Relaxed point defects in AlTaO4 (C2/m)

Each is one defect in a periodic cell, named by the atoms that it adds and removes. Nearby atoms may have rearranged, and its site needn't be the most stable one. Unless it was free, the lattice is the bulk crystal's, which may come from another functional.

Ti in place of one Ta atom (Al16O64Ta15Ti, atomic moments summing to 0.8 μB), loosely relaxed in r2SCAN:
96
Lattice="1.9632 7.5566 -6.1511 1.9632 -7.5566 -6.1511 -10.1684 0 -6.1535" pbc="T T T"
Al -4.423 -0.003 -16.479
O -6.241 -0.003 -16.23
O -4.297 -0.003 -14.54
Al -3.962 -1.852 -14.269
Al -3.962 1.846 -14.269
O -5.922 -1.857 -14.068
Ti -6.394 -0.003 -14.121
O 0.166 -0.003 -14.13
O -5.922 1.852 -14.066
Ta -6.404 -3.763 -13.943
Ta -6.404 3.758 -13.943
O -3.786 -1.89 -12.463
O 2.266 -0.002 -12.462
O -3.785 1.885 -12.463
O -6.48 -0.003 -12.195
O -6.55 -3.794 -12.137
O -0.484 -1.891 -12.138
O -0.485 1.885 -12.138
O -6.55 3.788 -12.137
Ta -3.946 -5.669 -10.656
Ta -3.941 -1.893 -10.662
Ta 2.118 -0.003 -10.652
Ta -3.941 1.887 -10.662
Ta -3.946 5.662 -10.656
O -4.449 -3.778 -10.468
O 1.612 -1.892 -10.479
O -4.445 -0.003 -10.464
O 1.612 1.886 -10.479
O -4.449 3.772 -10.468
Al -6.402 -3.796 -10.326
Al -0.332 -1.888 -10.327
Al -6.382 -0.003 -10.306
Al -0.332 1.882 -10.327
Al -6.402 3.79 -10.326
O -6.032 -5.671 -10.103
O -2.153 -5.67 -10.057
O -8.224 -3.806 -10.053
O 0.037 -3.783 -10.101
O -6.04 -1.886 -10.134
O -2.152 -1.889 -10.054
O -8.204 -0.003 -10.083
O 0.033 -0.003 -10.098
O -6.04 1.88 -10.134
O -2.152 1.883 -10.053
O -8.224 3.8 -10.053
O 0.036 3.777 -10.101
O -6.032 5.665 -10.103
O -2.153 5.665 -10.057
O -4.093 -5.678 -8.398
O -0.216 -5.67 -8.352
O -6.291 -3.791 -8.361
O 1.973 -3.782 -8.396
O -4.099 -1.893 -8.401
O -0.216 -1.893 -8.351
O 2.005 -0.003 -8.425
O -4.1 1.887 -8.4
O -0.215 1.887 -8.351
O -6.291 3.786 -8.361
O 1.973 3.776 -8.396
O -4.093 5.671 -8.398
O -0.216 5.664 -8.352
O -6.277 -0.003 -8.348
Al 0.151 -3.78 -8.125
Al -5.919 -1.9 -8.115
Al 0.183 -0.003 -8.13
Al -5.919 1.895 -8.115
Al 0.151 3.775 -8.125
O -1.803 -3.78 -7.981
O -7.864 -1.897 -7.988
O -1.797 -0.003 -7.979
O -7.864 1.891 -7.989
O -1.803 3.774 -7.981
Ta -2.3 -5.671 -7.791
Ta -2.299 -1.888 -7.792
Ta -8.36 -0.002 -7.794
Ta -2.299 1.883 -7.793
Ta -2.3 5.666 -7.791
O 0.299 -3.78 -6.314
O -5.767 -1.904 -6.31
O 0.312 -0.003 -6.32
O -5.768 1.898 -6.31
O 0.299 3.775 -6.314
O -2.443 -1.891 -5.988
O -8.498 -0.003 -5.993
O -2.443 1.885 -5.988
Ta 0.15 -3.783 -4.51
Ta 0.162 -0.003 -4.517
Ta 0.15 3.777 -4.511
O -0.34 -1.891 -4.323
O -6.397 -0.003 -4.334
O -0.339 1.885 -4.323
Al -2.294 -1.889 -4.175
Al -2.294 1.884 -4.175
O -1.922 -0.003 -3.952
O 0.018 -0.003 -2.251
Al -1.806 -0.003 -1.969

Ti in place of one Ta atom (Al32O128Ta31Ti, charge -1), relaxed in r2SCAN:
192
Lattice="12.1316 7.5566 0.0024 -12.1316 7.5566 -0.0024 8.2052 0 12.3046" pbc="T T T"
O 1.669 3.786 0.163
O -4.409 5.67 0.163
O 7.717 5.661 0.164
O -10.435 7.556 0.165
O 1.67 7.556 0.157
O -4.409 9.442 0.163
O 7.717 9.451 0.164
O 1.67 11.327 0.163
Ta -1.805 3.777 1.642
Ta -7.876 5.667 1.636
Ta 4.263 5.668 1.635
Ta -1.808 7.556 1.64
Ta -7.876 9.446 1.636
Ta 4.263 9.444 1.635
Ta -1.805 11.336 1.642
Ta 10.358 7.556 1.688
O 3.768 3.784 1.825
O -2.312 5.671 1.827
O 9.822 5.658 1.824
O -8.357 7.556 1.822
O 3.762 7.556 1.826
O -2.312 9.441 1.827
O 9.821 9.455 1.824
O 3.768 11.329 1.825
Al 1.812 3.776 1.978
Al -4.26 5.666 1.977
Al 7.881 5.674 1.976
Al -10.323 7.557 1.996
Al 1.81 7.556 1.972
Al -4.26 9.447 1.977
Al 7.881 9.438 1.976
Al 1.812 11.337 1.978
O 2.188 1.895 2.182
O -3.897 3.779 2.198
O -0.01 3.785 2.232
O -6.082 5.666 2.246
O 2.182 5.668 2.195
O 6.054 5.668 2.242
O -3.895 7.556 2.201
O -0.012 7.556 2.235
O 8.231 7.556 2.207
O 12.142 7.557 2.206
O -6.082 9.447 2.246
O 2.182 9.444 2.195
O 6.054 9.444 2.242
O -3.896 11.333 2.198
O -0.01 11.326 2.232
O 2.188 13.218 2.183
O 4.111 1.891 3.906
O -1.951 3.779 3.897
O 1.933 3.773 3.943
O -4.143 5.669 3.95
O 4.119 5.673 3.904
O -1.948 7.556 3.904
O 1.931 7.556 3.944
O 10.207 7.556 3.884
O 14.088 7.556 3.934
O -4.143 9.443 3.95
O 4.119 9.439 3.904
O -1.95 11.333 3.896
O 1.933 11.338 3.943
O 4.11 13.222 3.906
O 7.99 5.662 3.952
O 7.99 9.451 3.952
Al 2.262 1.852 4.176
Al 8.364 3.776 4.173
Al 2.29 5.66 4.172
Al -3.772 7.556 4.176
Al 8.404 7.556 4.169
Al 2.29 9.451 4.172
Al 8.363 11.336 4.173
Al 2.261 13.261 4.175
O 0.343 1.884 4.317
O 6.406 3.778 4.323
O 0.346 5.665 4.318
O -5.728 7.556 4.321
O 6.417 7.556 4.322
O 0.346 9.447 4.318
O 6.406 11.334 4.323
O 0.344 13.228 4.314
Ta 5.901 1.89 4.51
Ta -0.151 3.738 4.509
Ta 5.915 5.671 4.509
Ta -0.149 7.556 4.509
Ti 11.964 7.556 4.529
Ta 5.915 9.441 4.509
Ta -0.151 11.374 4.509
Ta 5.9 13.223 4.51
O 2.461 1.897 5.988
O 8.503 3.774 5.987
O 2.45 5.668 5.985
O -3.628 7.556 5.99
O 8.498 7.556 5.985
O 2.45 9.442 5.985
O 8.503 11.338 5.987
O 2.459 13.215 5.988
O 5.766 1.887 6.319
O -0.3 3.786 6.318
O 5.767 5.669 6.316
O -0.296 7.556 6.316
O 11.845 7.554 6.27
O 5.767 9.444 6.316
O -0.299 11.329 6.318
O 5.766 13.226 6.319
Ta 2.298 1.888 7.785
Ta 8.362 3.777 7.79
Ta 2.298 5.667 7.787
Ta -3.769 7.556 7.794
Ta 8.362 7.556 7.785
Ta 2.298 9.446 7.787
Ta 8.362 11.335 7.79
Ta 2.298 13.224 7.784
O 7.863 1.889 7.987
O 1.801 3.781 7.985
O 7.863 5.666 7.983
O 1.8 7.556 7.983
O 13.934 7.556 7.979
O 7.863 9.447 7.983
O 1.802 11.331 7.985
O 7.863 13.224 7.987
Al 5.91 1.886 8.131
Al -0.154 3.777 8.118
Al 5.912 5.667 8.126
Al -0.154 7.556 8.124
Al 11.974 7.555 8.074
Al 5.912 9.445 8.126
Al -0.153 11.335 8.118
Al 5.91 13.226 8.131
O 12.348 5.665 8.348
O 12.348 9.447 8.347
O 4.09 1.888 8.399
O 6.28 3.777 8.356
O 10.154 3.775 8.396
O 0.216 5.668 8.354
O 4.09 5.668 8.395
O -5.848 7.556 8.363
O -1.976 7.556 8.394
O 6.279 7.556 8.354
O 10.155 7.556 8.386
O 0.216 9.444 8.354
O 4.09 9.444 8.395
O 6.28 11.335 8.356
O 10.154 11.337 8.396
O 4.09 13.224 8.399
O 6.028 1.89 10.105
O 8.22 3.778 10.06
O 12.095 3.78 10.098
O 2.156 5.668 10.059
O 6.03 5.668 10.1
O 14.284 5.668 10.062
O -3.909 7.556 10.066
O -0.034 7.556 10.099
O 8.223 7.556 10.057
O 12.09 7.556 10.086
O 2.155 9.444 10.059
O 6.03 9.444 10.1
O 14.285 9.443 10.062
O 8.22 11.334 10.06
O 12.095 11.332 10.097
O 6.028 13.222 10.105
Al 6.398 3.778 10.331
Al 0.333 5.666 10.325
Al 12.463 5.673 10.318
Al 6.4 7.556 10.327
Al 0.333 9.446 10.325
Al 12.463 9.439 10.318
Al 6.398 11.334 10.331
Al 18.532 7.556 10.359
O 4.444 3.78 10.471
O -1.618 5.665 10.469
O 10.511 5.666 10.465
O 4.446 7.556 10.471
O 16.574 7.556 10.477
O -1.619 9.447 10.469
O 10.511 9.445 10.465
O 4.444 11.332 10.471
Ta 10.014 3.778 10.663
Ta 3.947 5.667 10.665
Ta 16.075 5.667 10.666
Ta -2.114 7.556 10.669
Ta 10.017 7.556 10.657
Ta 3.947 9.445 10.665
Ta 16.075 9.445 10.666
Ta 10.014 11.333 10.663
O 6.542 3.787 12.138
O 0.479 5.662 12.134
O 12.606 5.674 12.133
O 6.543 7.556 12.137
O 0.479 9.45 12.134
O 12.606 9.437 12.133
O 6.542 11.325 12.138
O 18.661 7.556 12.164

Hf in place of one Ta atom (Al16HfO64Ta15, charge +1), loosely relaxed in r2SCAN:
96
Lattice="1.9632 7.5566 -6.1511 1.9632 -7.5566 -6.1511 -10.1684 0 -6.1535" pbc="T T T"
Al -4.406 -0.004 -16.463
O -6.273 0.052 -16.24
O -4.284 -0.012 -14.524
Al -3.926 -1.902 -14.248
Hf -6.436 -0.113 -14.196
Al -3.865 1.846 -14.235
O 0.18 -0.019 -14.141
O -5.884 -1.955 -13.95
Ta -6.424 -3.819 -13.907
O -5.883 1.895 -13.853
Ta -6.445 3.875 -13.909
O -6.39 1.158 -12.631
O -3.752 -1.906 -12.45
O 2.274 -0.014 -12.499
O -3.682 1.898 -12.453
O -0.498 -1.926 -12.153
O -6.605 -3.861 -12.103
O -0.486 1.888 -12.148
O -6.577 3.874 -12.113
Ta -3.959 -1.917 -10.659
Ta 2.051 -0.014 -10.701
Ta -3.957 1.887 -10.668
Ta -3.93 -5.675 -10.638
O -4.555 -0.013 -10.575
Ta -3.945 5.65 -10.643
O -4.483 -3.786 -10.46
O 1.605 -1.91 -10.52
O 1.59 1.874 -10.493
O -4.474 3.758 -10.469
Al -6.427 -3.827 -10.301
Al -0.353 -1.919 -10.35
Al -0.359 1.878 -10.343
Al -6.415 3.784 -10.295
O -8.135 -0.001 -10.185
O -0.014 -0.02 -10.174
O -6.036 -5.689 -10.051
O -2.136 -5.682 -10.068
O 0.044 -3.803 -10.11
O -6.065 -1.886 -10.094
O -2.175 -1.906 -10.061
Al -6.34 0.014 -10.081
O -2.176 1.867 -10.056
O 0.041 3.77 -10.112
O -6.042 5.666 -10.071
O -2.148 5.655 -10.07
O -8.243 -3.881 -9.986
O -6.043 1.877 -10.04
O -8.227 3.793 -10.021
O 1.876 -0.083 -8.502
O -4.051 -5.68 -8.416
O -0.198 -5.685 -8.361
O 1.969 -3.783 -8.391
O -4.103 -1.894 -8.405
O -0.238 -1.908 -8.378
O -4.088 1.854 -8.398
O -0.229 1.867 -8.38
O 1.956 3.777 -8.379
O -0.206 5.649 -8.363
O -4.079 5.651 -8.41
O -6.322 -3.818 -8.33
O -6.263 -0.013 -8.255
O -6.279 3.777 -8.328
Al 0.116 -0.025 -8.166
Al 0.153 -3.789 -8.133
Al -5.898 -1.936 -8.087
Al -5.886 1.934 -8.079
Al 0.137 3.757 -8.129
O -1.79 -3.795 -7.988
O -7.863 -1.86 -8.005
O -1.812 -0.022 -7.997
O -7.845 1.871 -7.977
O -1.798 3.76 -7.993
Ta -2.261 -5.687 -7.792
Ta -2.298 -1.91 -7.794
Ta -8.368 0.019 -7.752
Ta -2.293 1.872 -7.791
Ta -2.286 5.652 -7.799
O 0.31 -3.788 -6.315
O -5.777 -1.945 -6.298
O 0.295 -0.024 -6.348
O -5.755 1.921 -6.291
O 0.302 3.745 -6.319
O -2.429 -1.906 -5.991
O -8.529 -0.01 -5.967
O -2.426 1.867 -5.99
Ta 0.142 -3.802 -4.515
Ta 0.191 -0.015 -4.546
Ta 0.156 3.761 -4.517
O -6.399 -0.009 -4.351
O -0.307 -1.902 -4.322
O -0.316 1.865 -4.325
Al -2.285 -1.899 -4.183
Al -2.276 1.868 -4.185
O -1.899 -0.019 -3.963
O 0.048 -0.009 -2.275
Al -1.791 -0.022 -2.003

Hf in place of one Ta atom (Al16HfO64Ta15, atomic moments summing to 0.8 μB), loosely relaxed in r2SCAN:
96
Lattice="1.9632 7.5566 -6.1511 1.9632 -7.5566 -6.1511 -10.1684 0 -6.1535" pbc="T T T"
Al -4.417 -0.003 -16.481
O -6.254 -0.003 -16.244
O -4.27 -0.002 -14.549
Al -3.939 -1.883 -14.272
Al -3.94 1.878 -14.272
O -5.871 -1.927 -14.06
Hf -6.391 -0.003 -14.084
O 0.16 -0.002 -14.137
O -5.872 1.922 -14.058
Ta -6.401 -3.794 -13.936
Ta -6.401 3.79 -13.936
O -3.769 -1.873 -12.464
O 2.243 -0.002 -12.471
O -3.77 1.869 -12.464
O -6.558 -3.812 -12.133
O -0.49 -1.904 -12.145
O -6.52 -0.007 -12.051
O -0.491 1.899 -12.145
O -6.558 3.808 -12.133
Ta -3.941 -5.666 -10.655
Ta -3.938 -1.889 -10.665
Ta 2.088 -0.003 -10.663
Ta -3.938 1.884 -10.665
Ta -3.941 5.661 -10.656
O -4.447 -3.774 -10.481
O 1.607 -1.898 -10.492
O 1.607 1.893 -10.493
O -4.447 3.769 -10.48
O -4.422 -0.002 -10.435
Al -6.399 -3.791 -10.326
Al -0.337 -1.89 -10.336
Al -0.337 1.885 -10.336
Al -6.399 3.786 -10.326
Al -6.381 -0.002 -10.237
O -6.028 -5.666 -10.098
O -2.147 -5.669 -10.059
O 0.04 -3.784 -10.102
O -6.039 -1.883 -10.133
O -2.152 -1.903 -10.055
O -0.002 -0.002 -10.137
O -6.039 1.878 -10.133
O -2.152 1.898 -10.055
O 0.039 3.779 -10.102
O -6.027 5.661 -10.098
O -2.147 5.665 -10.059
O -8.222 -3.792 -10.048
O -8.217 -0.001 -10.038
O -8.222 3.787 -10.047
O 1.917 -0.002 -8.478
O -4.084 -5.66 -8.406
O -0.215 -5.669 -8.353
O -6.27 -3.764 -8.365
O 1.975 -3.78 -8.396
O -4.092 -1.895 -8.402
O -0.223 -1.891 -8.36
O -4.092 1.891 -8.402
O -0.223 1.887 -8.36
O -6.269 3.76 -8.364
O 1.975 3.776 -8.396
O -4.084 5.655 -8.407
O -0.215 5.664 -8.353
O -6.261 -0.002 -8.329
Al 0.154 -3.777 -8.128
Al -5.903 -1.899 -8.106
Al 0.148 -0.002 -8.141
Al -5.902 1.895 -8.106
Al 0.154 3.772 -8.128
O -1.795 -3.78 -7.982
O -7.848 -1.881 -7.984
O -1.802 -0.002 -7.984
O -7.848 1.877 -7.982
O -1.795 3.775 -7.982
Ta -2.294 -5.667 -7.794
Ta -2.297 -1.892 -7.792
Ta -8.37 -0.002 -7.788
Ta -2.296 1.888 -7.792
Ta -2.294 5.663 -7.794
O 0.304 -3.771 -6.316
O -5.754 -1.899 -6.307
O 0.312 -0.002 -6.318
O -5.754 1.895 -6.307
O 0.305 3.766 -6.316
O -2.437 -1.89 -5.988
O -8.497 -0.003 -5.985
O -2.437 1.884 -5.988
Ta 0.155 -3.78 -4.512
Ta 0.163 -0.002 -4.513
Ta 0.155 3.775 -4.512
O -0.338 -1.889 -4.319
O -6.391 -0.002 -4.335
O -0.338 1.884 -4.318
Al -2.291 -1.891 -4.177
Al -2.291 1.887 -4.177
O -1.918 -0.002 -3.952
O 0.008 -0.003 -2.234
Al -1.813 -0.002 -1.972

Hf in place of one Ta atom (Al32HfO128Ta31, charge -1), relaxed in r2SCAN:
192
Lattice="12.1316 7.5566 0.0024 -12.1316 7.5566 -0.0024 8.2052 0 12.3046" pbc="T T T"
O 1.667 3.784 0.17
O -4.408 5.673 0.168
O 7.71 5.652 0.163
O -10.44 7.558 0.168
O 1.661 7.558 0.169
O -4.408 9.443 0.168
O 7.709 9.463 0.163
O 1.667 11.332 0.169
Ta -1.805 3.78 1.644
Ta -7.872 5.667 1.639
Ta 4.261 5.669 1.64
Ta -1.807 7.558 1.645
Ta -7.872 9.448 1.639
Ta 4.261 9.446 1.64
Ta -1.804 11.335 1.644
Ta 10.326 7.558 1.676
O 3.767 3.784 1.827
O -2.311 5.673 1.833
O 9.811 5.656 1.816
O -8.356 7.558 1.821
O 3.764 7.558 1.83
O -2.311 9.442 1.833
O 9.81 9.46 1.815
O 3.768 11.331 1.827
Al 1.813 3.783 1.984
Al -4.259 5.668 1.98
Al 7.871 5.669 1.972
Al -10.32 7.558 1.994
Al 1.811 7.557 1.978
Al -4.259 9.446 1.98
Al 7.871 9.445 1.972
Al 1.813 11.332 1.984
O 2.19 1.9 2.19
O -3.897 3.784 2.203
O -0.01 3.797 2.239
O -6.079 5.669 2.249
O 2.183 5.673 2.197
O 6.05 5.659 2.247
O -3.893 7.557 2.207
O -0.012 7.558 2.244
O 8.195 7.557 2.179
O 12.126 7.559 2.204
O -6.079 9.446 2.249
O 2.184 9.441 2.197
O 6.049 9.456 2.247
O -3.897 11.331 2.203
O -0.01 11.316 2.238
O 2.19 13.216 2.19
O 10.124 7.558 3.833
O 4.12 1.902 3.907
O -1.951 3.78 3.902
O 1.95 3.797 3.947
O 4.122 5.676 3.907
O 7.979 5.662 3.949
O -1.948 7.557 3.911
O 1.938 7.558 3.947
O 14.11 7.558 3.925
O 4.122 9.439 3.907
O 7.978 9.453 3.949
O -1.95 11.334 3.902
O 1.95 11.318 3.947
O 4.12 13.213 3.907
O -4.141 5.67 3.955
O -4.141 9.444 3.955
Al 2.285 1.881 4.178
Al 8.363 3.779 4.176
Al 2.301 5.671 4.176
Al -3.771 7.557 4.181
Al 8.364 7.557 4.159
Al 2.3 9.444 4.176
Al 8.363 11.336 4.176
Al 2.285 13.234 4.176
O 0.379 1.946 4.322
O 6.407 3.777 4.329
O 0.358 5.68 4.318
O -5.724 7.557 4.325
O 6.403 7.557 4.322
O 0.358 9.435 4.319
O 6.407 11.338 4.329
O 0.379 13.169 4.314
Ta 5.907 1.89 4.516
Ta -0.151 3.777 4.518
Ta 5.913 5.668 4.515
Ta -0.15 7.557 4.515
Hf 11.964 7.557 4.538
Ta 5.913 9.446 4.515
Ta -0.15 11.338 4.518
Ta 5.907 13.224 4.516
O 2.465 1.888 5.994
O 8.504 3.778 5.991
O 2.452 5.678 5.989
O -3.627 7.557 5.994
O 8.49 7.557 5.986
O 2.452 9.436 5.989
O 8.504 11.335 5.991
O 2.461 13.226 5.993
O 5.767 1.889 6.323
O -0.302 3.806 6.326
O 5.767 5.668 6.321
O -0.298 7.558 6.322
O 5.766 9.447 6.321
O -0.299 11.314 6.326
O 5.767 13.227 6.323
O 11.814 7.551 6.398
Ta 2.295 1.886 7.793
Ta 8.363 3.779 7.795
Ta 2.298 5.669 7.792
Ta -3.77 7.557 7.798
Ta 8.361 7.558 7.79
Ta 2.298 9.446 7.792
Ta 8.363 11.336 7.795
Ta 2.295 13.23 7.792
O 7.864 1.89 7.99
O 1.802 3.785 7.985
O 7.863 5.667 7.989
O 1.798 7.558 7.989
O 13.958 7.558 8.023
O 7.863 9.448 7.988
O 1.802 11.331 7.986
O 7.864 13.225 7.99
Al 5.909 1.89 8.135
Al -0.152 3.78 8.129
Al 5.912 5.669 8.131
Al -0.154 7.557 8.132
Al 11.966 7.556 8.132
Al 5.912 9.446 8.131
Al -0.151 11.336 8.129
Al 5.909 13.225 8.134
O 4.089 1.898 8.404
O 6.281 3.78 8.359
O 10.155 3.78 8.403
O 0.216 5.67 8.362
O 4.09 5.67 8.4
O 12.354 5.66 8.377
O -5.851 7.557 8.362
O -1.977 7.557 8.398
O 6.278 7.557 8.358
O 10.136 7.558 8.435
O 0.216 9.445 8.361
O 4.09 9.444 8.4
O 12.354 9.455 8.374
O 6.281 11.335 8.359
O 10.154 11.335 8.403
O 4.089 13.217 8.403
O 6.03 1.892 10.106
O 8.221 3.78 10.064
O 12.093 3.775 10.11
O 2.155 5.669 10.063
O 6.028 5.669 10.104
O 14.286 5.659 10.073
O -3.912 7.557 10.066
O -0.036 7.557 10.106
O 8.21 7.557 10.073
O 12.091 7.558 10.11
O 2.155 9.445 10.063
O 6.028 9.445 10.104
O 14.285 9.457 10.073
O 8.22 11.335 10.064
O 12.093 11.339 10.109
O 6.03 13.222 10.105
Al 6.399 3.78 10.335
Al 0.332 5.669 10.331
Al 12.465 5.668 10.332
Al 6.394 7.557 10.333
Al 0.332 9.446 10.331
Al 12.464 9.447 10.332
Al 6.398 11.335 10.334
Al 18.528 7.557 10.352
O 4.447 3.783 10.475
O -1.62 5.668 10.475
O 10.511 5.668 10.481
O 4.444 7.557 10.474
O 16.571 7.557 10.475
O -1.621 9.447 10.475
O 10.511 9.447 10.481
O 4.447 11.331 10.474
Ta 10.014 3.78 10.671
Ta 3.946 5.668 10.669
Ta 16.076 5.666 10.668
Ta -2.118 7.557 10.671
Ta 10.005 7.557 10.667
Ta 3.946 9.446 10.669
Ta 16.076 9.448 10.668
Ta 10.013 11.335 10.67
O 6.545 3.793 12.141
O 0.482 5.664 12.138
O 12.61 5.67 12.14
O 6.536 7.557 12.143
O 0.482 9.45 12.138
O 12.61 9.444 12.14
O 6.545 11.322 12.141
O 18.649 7.557 12.153

Be in place of one Al atom (Al15BeO64Ta16, charge +3), loosely relaxed in r2SCAN:
96
Lattice="1.9632 7.5566 -6.1511 1.9632 -7.5566 -6.1511 -10.1684 0 -6.1535" pbc="T T T"
Be -4.949 -0.697 -16.881
O -6.27 -0.169 -16.2
O -3.859 0.481 -15.958
O -3.957 0.149 -14.537
Al -3.911 -2.039 -14.269
O 0.113 0.041 -14.174
O -5.742 1.866 -14.198
O -5.798 -1.831 -14.112
Al -3.848 2.105 -14.052
Ta -6.406 -3.765 -13.962
Ta -6.445 0.022 -13.99
Ta -6.414 3.773 -13.987
O -3.77 -1.856 -12.477
O 2.237 0.002 -12.485
O -3.674 1.944 -12.36
O -6.531 0.068 -12.183
O -6.514 3.727 -12.175
O -6.599 -3.743 -12.146
O -0.491 -1.854 -12.144
O -0.496 1.911 -12.129
Ta -3.78 -5.517 -10.662
Ta -3.934 -1.848 -10.666
Ta 2.086 0.004 -10.693
Ta -3.9 1.878 -10.553
Ta -3.982 5.604 -10.646
O -4.6 -3.791 -10.543
O 1.605 -1.872 -10.473
O -4.416 0.012 -10.49
O 1.63 1.899 -10.476
O -4.435 3.771 -10.471
Al -6.52 -3.437 -10.404
Al -6.426 0.071 -10.364
Al -6.419 3.712 -10.363
Al -0.33 -1.878 -10.33
Al -0.315 1.906 -10.307
O -2.064 -5.547 -10.106
O -8.237 -3.781 -10.071
O 0.062 -3.761 -10.097
O -2.162 -1.914 -10.076
O -6.041 -1.759 -10.13
O -8.221 0.014 -10.051
O 0.044 0.019 -10.099
O -6.027 1.888 -10.086
O 0.03 3.795 -10.101
O -6.073 5.613 -10.119
O -2.194 5.724 -10.091
O -2.12 1.896 -10.012
O -8.21 3.794 -10.04
O -4.098 -5.526 -8.503
O -6.252 -3.769 -8.481
O 1.985 -3.727 -8.393
O -4.106 -1.894 -8.43
O -0.232 -1.864 -8.358
O 1.964 0.054 -8.369
O -4.082 1.899 -8.382
O 1.974 3.771 -8.395
O -4.101 5.65 -8.442
O -0.247 5.696 -8.367
O -0.231 -5.646 -8.334
O -6.291 0.027 -8.338
O -0.212 1.909 -8.331
O -6.274 3.732 -8.339
Al 0.157 -3.737 -8.13
Al -5.904 -1.807 -8.112
Al 0.127 0.018 -8.119
Al -5.911 1.867 -8.108
Al 0.145 3.801 -8.125
O -1.8 -3.754 -7.981
O -7.843 -1.917 -8.026
O -1.814 0.016 -7.985
O -1.809 3.807 -7.984
O -7.892 1.892 -7.893
Ta -2.276 -5.628 -7.761
Ta -2.304 -1.865 -7.783
Ta -8.388 -0.013 -7.808
Ta -2.271 1.913 -7.76
Ta -2.297 5.691 -7.788
O 0.29 -3.752 -6.327
O -5.811 -1.832 -6.296
O 0.296 0.006 -6.318
O -5.708 1.85 -6.296
O 0.311 3.819 -6.32
O -2.466 -1.873 -5.988
O -8.595 -0.206 -6.008
O -2.401 1.913 -5.965
Ta 0.116 -3.758 -4.536
Ta 0.154 0.007 -4.521
Ta 0.16 3.803 -4.523
O -0.356 -1.875 -4.318
O -0.304 1.911 -4.305
Al -2.312 -1.859 -4.183
O -6.437 0.136 -4.178
Al -2.203 1.919 -4.169
O -1.925 0.032 -3.953
O 0.003 0.004 -2.252
Al -1.82 0.015 -1.993

Be in place of one Al atom (Al15BeO64Ta16, atomic moments summing to 0.9 μB), loosely relaxed in r2SCAN:
96
Lattice="1.9632 7.5566 -6.1511 1.9632 -7.5566 -6.1511 -10.1684 0 -6.1535" pbc="T T T"
Be -4.897 0.628 -16.874
O -6.236 0.153 -16.217
Al -3.94 -1.893 -14.304
O -4.281 -0.014 -14.283
Al -3.95 1.873 -14.293
O -5.908 -1.89 -14.181
O 0.167 0.002 -14.145
O -5.893 1.884 -14.129
Ta -6.39 -3.784 -13.951
Ta -6.396 -0.007 -13.944
Ta -6.398 3.771 -13.942
O -3.83 -1.916 -12.473
O 2.274 0.009 -12.469
O -3.792 1.868 -12.478
O -0.487 1.885 -12.153
O -6.549 -3.787 -12.144
O -0.45 -1.89 -12.139
O -6.563 -0.014 -12.143
O -6.548 3.754 -12.14
Ta -3.933 -5.701 -10.669
Ta -3.948 -1.914 -10.655
Ta 2.12 0.007 -10.665
Ta -3.932 1.874 -10.656
Ta -3.962 5.694 -10.654
O -4.471 -3.782 -10.471
O 1.656 -1.888 -10.472
O -4.456 -0.02 -10.508
O 1.608 1.892 -10.488
O -4.415 3.735 -10.494
Al -6.4 -3.755 -10.331
Al -0.323 -1.895 -10.334
Al -6.406 -0.011 -10.33
Al -0.327 1.886 -10.34
Al -6.388 3.734 -10.335
O -6.071 -5.687 -10.116
O -2.142 -5.606 -10.06
O -8.221 -3.779 -10.062
O 0.053 -3.774 -10.107
O -6.041 -1.888 -10.095
O -2.151 -1.897 -10.069
O -8.226 -0.005 -10.058
O 0.049 -0.007 -10.112
O -6.024 1.868 -10.099
O -2.141 1.863 -10.059
O -8.207 3.759 -10.061
O 0.04 3.773 -10.104
O -5.949 5.562 -10.04
O -2.153 5.607 -10.035
O -4.098 -5.656 -8.418
O -0.212 -5.667 -8.357
O -6.285 -3.781 -8.362
O 1.984 -3.786 -8.401
O -4.089 -1.884 -8.403
O -0.208 -1.894 -8.361
O -6.284 -0.008 -8.351
O 1.984 -0.016 -8.417
O -4.081 1.854 -8.405
O -0.205 1.88 -8.357
O 1.98 3.769 -8.402
O -4.077 5.657 -8.364
O -0.201 5.665 -8.353
O -6.276 3.753 -8.331
Al 0.163 -3.781 -8.13
Al -5.912 -1.892 -8.113
Al 0.164 -0.007 -8.134
Al -5.907 1.873 -8.126
Al 0.16 3.771 -8.128
O -1.79 -3.776 -7.974
O -7.877 -1.886 -7.951
O -1.784 -0.009 -7.986
O -7.867 1.886 -8.014
O -1.784 3.763 -7.969
Ta -2.3 -5.667 -7.808
Ta -2.293 -1.892 -7.792
Ta -8.37 0.006 -7.806
Ta -2.286 1.88 -7.792
Ta -2.283 5.659 -7.8
O 0.312 -3.778 -6.319
O -5.785 -1.91 -6.315
O 0.314 -0.006 -6.323
O -5.774 1.898 -6.326
O 0.318 3.772 -6.318
O -2.447 -1.887 -5.99
O -8.562 0.141 -6.002
O -2.439 1.874 -5.99
Ta 0.152 -3.776 -4.516
Ta 0.147 -0.002 -4.519
Ta 0.169 3.773 -4.515
O -0.349 -1.891 -4.33
O -6.178 0.003 -4.313
O -0.341 1.886 -4.328
Al -2.312 -1.898 -4.176
Al -2.293 1.895 -4.18
O -1.93 -0.002 -3.956
O 0.009 -0.004 -2.256
Al -1.812 0 -1.982
